Relaxed structures: Pnnm OsAs2(101) on Pnnm RuAs2(101)

1 cell of OsAs2(101) on 1 of RuAs2(101), with [010] along [010]; the film is strained by −0.1% and −0.1% in the plane and +0.1% along its normal. The learned potential PET-MAD placed the film on the substrate, for up to three pairs of terminations. DFT then relaxed up to 6 Å on each side of the interface, with the rest of the substrate held and the rest of the film rigid, and the same atoms of each slab alone.

The interface (72 As, 18 Os and 18 Ru atoms), relaxed in r2SCAN+rVV10:
108
Lattice="6.1928 0 0 0 6.1973 0 0 0 60.48" pbc="T T F"
As 0.852 1.484 7.497
As 2.245 4.581 7.489
Ru 3.028 2.346 7.967
Ru 0.07 5.446 7.964
As 3.943 0.094 8.076
As 5.352 3.191 8.077
As 0.831 0.02 10.058
As 2.267 3.124 10.059
Ru 3.109 0.825 10.483
Ru 6.182 3.924 10.486
As 5.352 1.666 10.888
As 3.94 4.767 10.889
As 2.269 1.658 12.635
As 0.827 4.756 12.635
Ru 0 2.468 13.082
Ru 3.096 5.566 13.082
As 5.366 0.179 13.528
As 3.923 3.278 13.528
As 2.269 0.213 15.255
As 0.827 3.312 15.255
Ru 0 1.024 15.702
Ru 3.096 4.122 15.702
As 3.923 1.834 16.148
As 5.366 4.932 16.148
As 0.827 1.868 17.875
As 2.269 4.966 17.875
Ru 3.096 2.678 18.322
Ru 0 5.777 18.322
As 3.923 0.39 18.768
As 5.366 3.488 18.768
As 0.827 0.424 20.495
As 2.269 3.522 20.495
Ru 3.096 1.234 20.942
Ru 0 4.333 20.942
As 5.366 2.044 21.388
As 3.923 5.143 21.388
As 2.269 2.078 23.115
As 0.827 5.177 23.115
Ru 0 2.888 23.561
Ru 3.096 5.987 23.561
As 5.366 0.6 24.008
As 3.923 3.699 24.008
As 2.271 0.636 25.731
As 0.827 3.735 25.731
Ru 0.001 1.448 26.179
Ru 3.097 4.546 26.179
As 3.923 2.26 26.624
As 5.368 5.359 26.624
As 0.83 2.291 28.347
As 2.27 5.389 28.347
Ru 0.003 0.004 28.795
Ru 3.097 3.103 28.795
As 3.923 0.814 29.24
As 5.37 3.913 29.24
As 0.832 0.834 30.973
As 2.27 3.933 30.973
Os 3.097 1.64 31.426
Os 0.004 4.739 31.426
As 5.368 2.444 31.875
As 3.926 5.543 31.875
As 2.271 2.455 33.619
As 0.832 5.553 33.62
Os 3.1 0.16 34.07
Os 0.003 3.258 34.069
As 5.368 0.965 34.519
As 3.927 4.065 34.518
As 2.276 0.968 36.266
As 0.83 4.062 36.266
Os 0.005 1.779 36.714
Os 3.099 4.877 36.714
As 3.932 2.604 37.155
As 5.368 5.697 37.154
As 0.83 2.585 38.91
As 2.276 5.688 38.91
Os 0.005 0.302 39.359
Os 3.099 3.4 39.359
As 3.932 1.126 39.799
As 5.368 4.22 39.799
As 0.83 1.107 41.555
As 2.276 4.21 41.555
Os 3.099 1.922 42.004
Os 0.005 5.022 42.004
As 5.368 2.742 42.444
As 3.932 5.846 42.444
As 2.276 2.733 44.2
As 0.83 5.827 44.2
Os 3.099 0.445 44.649
Os 0.005 3.544 44.648
As 5.368 1.265 45.089
As 3.932 4.369 45.089
As 2.276 1.256 46.845
As 0.83 4.35 46.845
Os 0.005 2.067 47.293
Os 3.099 5.165 47.294
As 3.932 2.891 47.734
As 5.368 5.984 47.733
As 0.844 2.821 49.509
As 2.26 5.921 49.508
Os 0.015 0.556 49.925
Os 3.091 3.653 49.925
As 3.926 1.358 50.353
As 5.372 4.454 50.354
As 0.849 1.254 52.361
As 2.252 4.354 52.361
Os 3.184 2.086 52.475
Os 6.11 5.185 52.478
As 5.349 2.962 52.968
As 3.947 6.064 52.96

The strained slab of Pnnm OsAs2(101) alone (36 As and 18 Os atoms), relaxed in r2SCAN+rVV10:
54
Lattice="6.1928 0 0 0 6.1973 0 0 0 35.84" pbc="T T F"
As 0.851 0.86 6.962
As 2.256 3.958 6.96
Os 3.01 1.726 7.453
Os 0.097 4.825 7.454
As 5.339 2.569 7.657
As 3.961 5.668 7.656
As 2.259 2.443 9.579
As 0.848 5.542 9.58
Os 3.121 0.135 9.995
Os 6.179 3.233 9.994
As 5.368 0.97 10.425
As 3.932 4.069 10.424
As 2.279 0.952 12.186
As 0.833 4.046 12.186
Os 0.008 1.763 12.634
Os 3.103 4.861 12.635
As 3.935 2.588 13.075
As 5.372 5.681 13.074
As 0.833 2.569 14.831
As 2.279 5.672 14.831
Os 0.008 0.285 15.279
Os 3.103 3.384 15.28
As 3.935 1.11 15.72
As 5.372 4.203 15.719
As 0.833 1.091 17.476
As 2.279 4.194 17.476
Os 3.103 1.906 17.924
Os 0.008 5.005 17.924
As 5.372 2.726 18.364
As 3.935 5.83 18.365
As 2.279 2.717 20.12
As 0.833 5.811 20.12
Os 3.103 0.429 20.569
Os 0.008 3.528 20.569
As 5.372 1.248 21.009
As 3.935 4.353 21.009
As 2.279 1.239 22.765
As 0.833 4.334 22.765
Os 0.008 2.05 23.214
Os 3.103 5.149 23.214
As 3.935 2.875 23.654
As 5.372 5.968 23.654
As 0.848 2.804 25.429
As 2.264 5.904 25.428
Os 0.018 0.54 25.845
Os 3.094 3.637 25.846
As 3.929 1.342 26.273
As 5.376 4.438 26.274
As 0.852 1.237 28.281
As 2.255 4.338 28.281
Os 3.187 2.07 28.395
Os 6.113 5.169 28.398
As 5.352 2.946 28.889
As 3.951 6.048 28.88
